Relaxed structures from a DFT study of RuF5 adsorbed on Al-terminated RuAl(100)

They can include metastable forms and reference structures, such as a clean host or a free molecule. Learned potentials proposed many of the starting structures, and made any amorphous part.

A slab (Al48F5Ru37), relaxed in rev-vdW-DF2 with the first 48 atoms held:
90
Lattice="10.7907 0 0 -4.1503 9.9606 0 0 0 27.5" pbc="T T F"
Al 0 0 6
Al 4.15 0.83 6
Al 8.3 1.66 6
Al 1.66 2.49 6
Al 5.81 3.32 6
Al -0.83 4.15 6
Al 3.32 4.98 6
Al 7.471 5.81 6
Al 0.83 6.64 6
Al 4.98 7.471 6
Al -1.66 8.3 6
Al 2.49 9.131 6
Ru 2.075 0.415 7.496
Ru 6.225 1.245 7.496
Ru -0.415 2.075 7.496
Ru 3.735 2.905 7.496
Ru 7.886 3.735 7.496
Ru 1.245 4.565 7.496
Ru 5.395 5.395 7.496
Ru -1.245 6.225 7.496
Ru 2.905 7.056 7.496
Ru 7.055 7.886 7.496
Ru 0.415 8.716 7.496
Ru 4.565 9.546 7.496
Al 0 0 8.993
Al 4.15 0.83 8.993
Al 8.3 1.66 8.993
Al 1.66 2.49 8.993
Al 5.81 3.32 8.993
Al -0.83 4.15 8.993
Al 3.32 4.98 8.993
Al 7.471 5.81 8.993
Al 0.83 6.64 8.993
Al 4.98 7.471 8.993
Al -1.66 8.3 8.993
Al 2.49 9.131 8.993
Ru 2.075 0.415 10.489
Ru 6.225 1.245 10.489
Ru -0.415 2.075 10.489
Ru 3.735 2.905 10.489
Ru 7.886 3.735 10.489
Ru 1.245 4.565 10.489
Ru 5.395 5.395 10.489
Ru -1.245 6.225 10.489
Ru 2.905 7.056 10.489
Ru 7.055 7.886 10.489
Ru 0.415 8.716 10.489
Ru 4.565 9.546 10.489
Al 4.153 0.835 11.969
Al 8.3 1.655 11.974
Al 1.664 2.495 11.969
Al 5.809 3.343 11.995
Al -0.825 4.153 11.974
Al 3.341 4.988 11.995
Al 7.449 5.803 11.995
Al 0.825 6.638 11.974
Al 4.981 7.448 11.995
Al -1.664 8.296 11.969
Al 2.49 9.136 11.974
Al 6.637 9.955 11.969
Ru 2.075 0.415 13.508
Ru 6.222 1.263 13.528
Ru -0.407 2.07 13.52
Ru 3.746 2.922 13.519
Ru 7.879 3.739 13.524
Ru 1.263 4.569 13.528
Ru -1.263 6.222 13.528
Ru 2.911 7.051 13.524
Ru 7.044 7.869 13.519
Ru 0.407 8.721 13.52
Ru 4.569 9.528 13.528
Ru 5.395 5.395 13.595
Al 4.145 0.85 14.787
Al 8.302 1.66 14.784
Al 1.68 2.493 14.787
Al -0.83 4.149 14.784
Al 0.829 6.642 14.784
Al -1.681 8.297 14.787
Al 2.489 9.131 14.784
Al 6.645 9.941 14.787
Al 5.815 3.314 14.962
Al 3.313 4.982 14.962
Al 7.477 5.809 14.962
Al 4.976 7.476 14.963
F 5.807 3.329 16.74
F 3.329 4.981 16.74
Ru 5.395 5.395 16.675
F 7.461 5.81 16.74
F 4.983 7.462 16.741
F 5.395 5.395 18.594

A slab (Al48F5Ru37), relaxed in rev-vdW-DF2 with the first 48 atoms held:
90
Lattice="10.7907 0 0 -4.1503 9.9606 0 0 0 27.5" pbc="T T F"
Al 0 0 6
Al 4.15 0.83 6
Al 8.3 1.66 6
Al 1.66 2.49 6
Al 5.81 3.32 6
Al -0.83 4.15 6
Al 3.32 4.98 6
Al 7.471 5.81 6
Al 0.83 6.64 6
Al 4.98 7.471 6
Al -1.66 8.3 6
Al 2.49 9.131 6
Ru 2.075 0.415 7.496
Ru 6.225 1.245 7.496
Ru -0.415 2.075 7.496
Ru 3.735 2.905 7.496
Ru 7.886 3.735 7.496
Ru 1.245 4.565 7.496
Ru 5.395 5.395 7.496
Ru -1.245 6.225 7.496
Ru 2.905 7.056 7.496
Ru 7.055 7.886 7.496
Ru 0.415 8.716 7.496
Ru 4.565 9.546 7.496
Al 0 0 8.993
Al 4.15 0.83 8.993
Al 8.3 1.66 8.993
Al 1.66 2.49 8.993
Al 5.81 3.32 8.993
Al -0.83 4.15 8.993
Al 3.32 4.98 8.993
Al 7.471 5.81 8.993
Al 0.83 6.64 8.993
Al 4.98 7.471 8.993
Al -1.66 8.3 8.993
Al 2.49 9.131 8.993
Ru 2.075 0.415 10.489
Ru 6.225 1.245 10.489
Ru -0.415 2.075 10.489
Ru 3.735 2.905 10.489
Ru 7.886 3.735 10.489
Ru 1.245 4.565 10.489
Ru 5.395 5.395 10.489
Ru -1.245 6.225 10.489
Ru 2.905 7.056 10.489
Ru 7.055 7.886 10.489
Ru 0.415 8.716 10.489
Ru 4.565 9.546 10.489
Al 0.004 0.002 11.974
Al 4.172 0.838 11.996
Al 8.279 1.652 11.996
Al 1.655 2.488 11.974
Al 5.811 3.297 11.996
Al -0.834 4.146 11.969
Al 3.321 4.985 11.974
Al 7.468 5.805 11.969
Al 0.833 6.646 11.969
Al 4.98 7.465 11.974
Al -1.656 8.305 11.969
Al 2.489 9.154 11.996
Ru 2.093 0.419 13.527
Ru -0.433 2.071 13.528
Ru 3.741 2.901 13.525
Ru 7.874 3.718 13.521
Ru 1.237 4.57 13.52
Ru 5.399 5.377 13.528
Ru -1.245 6.225 13.508
Ru 2.902 7.073 13.528
Ru 7.063 7.88 13.52
Ru 0.426 8.732 13.52
Ru 4.559 9.55 13.525
Ru 6.225 1.245 13.599
Al 1.659 2.491 14.784
Al -0.85 4.147 14.787
Al 3.319 4.981 14.784
Al 7.475 5.79 14.787
Al 0.825 6.66 14.787
Al 4.981 7.47 14.784
Al -1.64 8.304 14.787
Al -4.15 9.959 14.784
Al 4.142 0.831 14.964
Al 8.308 1.658 14.964
Al 5.805 3.327 14.964
Al 2.494 9.123 14.964
F 4.155 0.83 16.742
Ru 6.222 1.243 16.678
F 8.288 1.657 16.742
F 5.811 3.309 16.742
F 2.486 9.137 16.742
F 6.221 1.242 18.597
